Relaxed surfaces of ZnV2O6 (Ccce)

Miller indices refer to the conventional cell with roughly a = 5.0 Å, b = 16.6 Å, c = 5.0 Å. A slab's termination, or an adsorbate's site, needn't be the most stable one. Unless it was free, the lattice is the bulk crystal's, which may come from another functional.

A (010) slab (24 O, 8 V and 4 Zn atoms), relaxed in r2SCAN+rVV10:
36
Lattice="5.0051 0 0 0 5.0052 0 0 0 29.9768" pbc="T T F"
O 0 0 7.275
O 2.503 2.503 7.275
V 0 0 8.829
V 2.503 2.503 8.829
O 3.501 0.998 9.417
O 0.998 1.504 9.417
O 4.007 3.501 9.417
O 1.504 4.007 9.417
Zn 2.503 0 10.823
Zn 0 2.503 10.823
O 1.504 0.999 12.227
O 4.006 1.504 12.227
O 0.999 3.501 12.227
O 3.502 4.006 12.227
V 0 0 12.813
V 2.503 2.503 12.813
O 0 0 14.367
O 2.503 2.503 14.367
O 2.503 0 15.609
O 0 2.503 15.609
V 2.503 0 17.164
V 0 2.503 17.164
O 0.999 0.999 17.75
O 3.502 1.504 17.75
O 1.504 3.501 17.75
O 4.006 4.006 17.75
Zn 0 0 19.154
Zn 2.503 2.503 19.154
O 4.007 0.998 20.56
O 1.504 1.504 20.56
O 3.501 3.501 20.56
O 0.998 4.007 20.56
V 2.503 0 21.148
V 0 2.503 21.148
O 2.503 0 22.702
O 0 2.503 22.702

A (010) slab (36 O, 12 V and 6 Zn atoms), relaxed in r2SCAN+rVV10 with the first 22 atoms held:
54
Lattice="5.0051 0 0 0 5.0052 0 0 0 38.3042" pbc="T T F"
O 0 0 14.369
O 2.503 2.503 14.369
O 2.503 0 15.607
O 0 2.503 15.607
V 2.503 0 17.162
V 0 2.503 17.162
O 0.999 0.999 17.748
O 3.502 1.504 17.748
O 1.504 3.502 17.748
O 4.006 4.006 17.748
Zn 0 0 19.152
Zn 2.503 2.503 19.152
O 4.006 0.999 20.556
O 1.504 1.504 20.556
O 3.502 3.502 20.556
O 0.999 4.006 20.556
V 2.503 0 21.142
V 0 2.503 21.142
O 2.503 0 22.697
O 0 2.503 22.697
O 0 0 23.935
O 2.503 2.503 23.935
O 0 0 7.277
O 2.503 2.503 7.277
V 0 0 8.831
V 2.503 2.503 8.831
O 3.501 0.998 9.419
O 0.998 1.504 9.419
O 4.007 3.501 9.419
O 1.504 4.007 9.419
Zn 2.503 0 10.824
Zn 0 2.503 10.824
O 1.503 0.999 12.229
O 4.006 1.504 12.229
O 0.999 3.502 12.229
O 3.502 4.006 12.229
V 0 0 12.815
V 2.503 2.503 12.815
V 0 0 25.489
V 2.503 2.503 25.489
O 3.502 0.999 26.075
O 0.999 1.504 26.075
O 4.006 3.502 26.075
O 1.503 4.006 26.075
Zn 2.503 0 27.48
Zn 0 2.503 27.48
O 1.504 0.998 28.886
O 4.007 1.504 28.886
O 0.998 3.501 28.886
O 3.501 4.007 28.886
V 0 0 29.473
V 2.503 2.503 29.473
O 0 0 31.027
O 2.503 2.503 31.027
